Relaxed structures from a DFT study of these cases:
- rutile TiO2 with 7 Ge for Ti in 8 formula units; one quasi-random cell, stress-free
- anatase TiO2 with 7 Ge for Ti in 8 formula units; one quasi-random cell, stress-free
- α-PbO2-type TiO2 with 7 Ge for Ti in 8 formula units; one quasi-random cell, stress-free
- brookite TiO2 with 7 Ge for Ti in 8 formula units; one quasi-random cell, stress-free
- rutile GeO2; stress-free

They can include metastable forms, forms that only their symmetry keeps from distorting, and reference structures, such as a clean host or a free molecule. Many lattices were held, and may come from another functional. Learned potentials proposed many of the starting structures, and made any amorphous part.

A crystal, started in the rutile structure (Ge7TiO16), relaxed in PBEsol with the lattice free:
{"group": "Immm", "cell": {"a": 6.284, "b": 6.3, "c": 11.577}, "sites": [["Ge", "2b", 0, 0.5, 0.5], ["Ge", "4i", 0, 0, 0.1246], ["Ge", "4i", 0, 0, 0.3738], ["Ge", "4j", 0, 0.5, 0.2514], ["O", "4g", 0, 0.1908, 0], ["O", "4h", 0, 0.1925, 0.5], ["O", "8l", 0, 0.1942, 0.2488], ["O", "8m", 0.1932, 0.5, 0.3758], ["O", "8m", 0.1965, 0.5, 0.1284], ["Ti", "2d", 0, 0.5, 0]]}

A crystal, started in the rutile structure (Ge7TiO16), relaxed in r2SCAN+rVV10 with the lattice free:
{"group": "Immm", "cell": {"a": 6.253, "b": 6.271, "c": 11.55}, "sites": [["Ge", "2b", 0, 0.5, 0.5], ["Ge", "4i", 0, 0, 0.1248], ["Ge", "4i", 0, 0, 0.3738], ["Ge", "4j", 0, 0.5, 0.2515], ["O", "4g", 0, 0.1907, 0], ["O", "4h", 0, 0.1931, 0.5], ["O", "8l", 0, 0.1949, 0.2489], ["O", "8m", 0.1939, 0.5, 0.3758], ["O", "8m", 0.1975, 0.5, 0.1288], ["Ti", "2d", 0, 0.5, 0]]}

A crystal, started in the rutile structure (Ge7TiO16), relaxed in LDA with the lattice free:
{"group": "Immm", "cell": {"a": 6.221, "b": 6.238, "c": 11.509}, "sites": [["Ge", "2b", 0, 0.5, 0.5], ["Ge", "4i", 0, 0, 0.1246], ["Ge", "4i", 0, 0, 0.3738], ["Ge", "4j", 0, 0.5, 0.2514], ["O", "4g", 0, 0.191, 0], ["O", "4h", 0, 0.1931, 0.5], ["O", "8l", 0, 0.1948, 0.2488], ["O", "8m", 0.1938, 0.5, 0.3758], ["O", "8m", 0.1971, 0.5, 0.1285], ["Ti", "2d", 0, 0.5, 0]]}

A crystal, started in the columbite structure (Ge7TiO16), relaxed in PBEsol with the lattice free:
{"group": "C2", "cell": {"a": 8.726, "b": 10.717, "c": 4.798, "beta": 90.54}, "sites": [["Ge", "2a", 0, 0.0759, 0], ["Ge", "2b", 0, 0.4195, 0.5], ["Ge", "2b", 0, 0.9163, 0.5], ["Ge", "4c", 0.2451, 0.1694, 0.5017], ["Ge", "4c", 0.2456, 0.3292, 0.0003], ["O", "4c", 0.1148, 0.0529, 0.3286], ["O", "4c", 0.1161, 0.4414, 0.8281], ["O", "4c", 0.1167, 0.9412, 0.8283], ["O", "4c", 0.1176, 0.5548, 0.335], ["O", "4c", 0.1314, 0.3054, 0.3295], ["O", "4c", 0.1324, 0.1913, 0.8294], ["O", "4c", 0.1335, 0.8023, 0.3242], ["O", "4c", 0.1417, 0.6934, 0.8242], ["Ti", "2a", 0, 0.5866, 0]]}

A crystal, started in the columbite structure (Ge7TiO16), loosely relaxed in r2SCAN+rVV10 with the lattice free:
{"group": "C2", "cell": {"a": 8.69, "b": 10.679, "c": 4.785, "beta": 90.5}, "sites": [["Ge", "2a", 0, 0.0756, 0], ["Ge", "2b", 0, 0.4199, 0.5], ["Ge", "2b", 0, 0.9168, 0.5], ["Ge", "4c", 0.245, 0.1698, 0.5019], ["Ge", "4c", 0.2459, 0.3287, 0.0005], ["O", "4c", 0.1147, 0.0535, 0.3293], ["O", "4c", 0.1163, 0.4407, 0.8281], ["O", "4c", 0.1165, 0.9408, 0.829], ["O", "4c", 0.1182, 0.5549, 0.3365], ["O", "4c", 0.1314, 0.3056, 0.3301], ["O", "4c", 0.1327, 0.1909, 0.8304], ["O", "4c", 0.1338, 0.8029, 0.3251], ["O", "4c", 0.1415, 0.6936, 0.824], ["Ti", "2a", 0, 0.586, 0]]}

A crystal, started in the columbite structure (Ge7TiO16), loosely relaxed in LDA with the lattice free:
{"group": "C2", "cell": {"a": 8.652, "b": 10.621, "c": 4.763, "beta": 90.53}, "sites": [["Ge", "2a", 0, 0.0759, 0], ["Ge", "2b", 0, 0.4196, 0.5], ["Ge", "2b", 0, 0.9162, 0.5], ["Ge", "4c", 0.2449, 0.1693, 0.5019], ["Ge", "4c", 0.2456, 0.3293, 0.0005], ["O", "4c", 0.1148, 0.0528, 0.3291], ["O", "4c", 0.1162, 0.4416, 0.8282], ["O", "4c", 0.1167, 0.9412, 0.8287], ["O", "4c", 0.1179, 0.5546, 0.3354], ["O", "4c", 0.1312, 0.3053, 0.3299], ["O", "4c", 0.1324, 0.1913, 0.83], ["O", "4c", 0.1335, 0.8023, 0.3245], ["O", "4c", 0.1418, 0.6936, 0.8241], ["Ti", "2a", 0, 0.5867, 0]]}

A crystal, started in the brookite structure (7 Ge, 16 O and 1 Ti atoms), relaxed in PBEsol with the lattice free:
24
Lattice="-0.0005 -0.0103 5.0294 0.0057 5.3275 -0.011 -8.8761 -0.0096 0.0008" pbc="T T T"
O -6.813 2.051 0.205
O -6.522 4.722 0.192
Ge -1.132 4.762 0.636
Ti -3.284 2.123 0.691
O -8.793 0.835 0.874
O -4.576 3.488 0.879
O -0.097 3.494 1.624
O -4.35 0.785 1.651
Ge -7.737 2.084 1.853
Ge -5.601 4.755 1.855
O -2.077 4.697 2.283
O -2.365 2.042 2.386
O -6.811 0.622 2.716
O -6.525 3.285 2.708
Ge -3.305 0.549 3.19
Ge -1.127 3.255 3.169
O -8.764 1.849 3.392
O -4.543 4.47 3.392
O -0.077 4.526 4.13
O -4.381 1.813 4.151
Ge -7.734 0.58 4.369
Ge -5.605 3.232 4.357
O -2.388 0.584 4.808
O -2.027 3.287 4.807

A crystal, started in the brookite structure (7 Ge, 16 O and 1 Ti atoms), loosely relaxed in r2SCAN+rVV10 with the lattice free:
24
Lattice="-0.001 -0.0102 5.0087 0.0053 5.305 -0.0109 -8.8366 -0.0089 0.0017" pbc="T T T"
O -6.782 2.046 0.205
O -6.496 4.705 0.192
Ge -1.126 4.742 0.634
Ti -3.271 2.112 0.688
O -8.754 0.828 0.881
O -4.556 3.478 0.884
O -4.337 0.778 1.639
O -0.094 3.476 1.608
Ge -7.702 2.076 1.847
Ge -5.581 4.734 1.85
O -2.069 4.679 2.274
O -2.348 2.031 2.379
O -6.782 0.617 2.706
O -6.498 3.268 2.698
Ge -3.291 0.546 3.176
Ge -1.121 3.242 3.155
O -8.726 1.846 3.39
O -4.523 4.455 3.388
O -4.367 1.808 4.119
O -0.075 4.51 4.103
Ge -5.582 3.219 4.341
Ge -7.7 0.579 4.353
O -2.371 0.575 4.786
O -2.017 3.274 4.787

A crystal, started in the brookite structure (7 Ge, 16 O and 1 Ti atoms), loosely relaxed in LDA with the lattice free:
24
Lattice="-0.0011 -0.0104 4.9905 0.0064 5.2785 -0.0111 -8.8 -0.0107 0.0019" pbc="T T T"
O -6.752 2.032 0.199
O -6.468 4.678 0.186
Ge -1.123 4.721 0.637
Ti -3.254 2.104 0.692
O -8.717 0.827 0.87
O -4.536 3.457 0.875
O -4.314 0.777 1.637
O -0.096 3.464 1.609
Ge -7.669 2.067 1.834
Ge -5.556 4.712 1.837
O -2.061 4.654 2.27
O -2.342 2.021 2.373
O -6.751 0.615 2.691
O -6.471 3.253 2.683
Ge -1.117 3.224 3.149
Ge -3.278 0.541 3.17
O -8.689 1.83 3.369
O -4.504 4.426 3.369
O -4.344 1.793 4.116
O -0.077 4.483 4.096
Ge -7.667 0.572 4.332
Ge -5.557 3.197 4.32
O -2.364 0.576 4.776
O -2.011 3.256 4.774
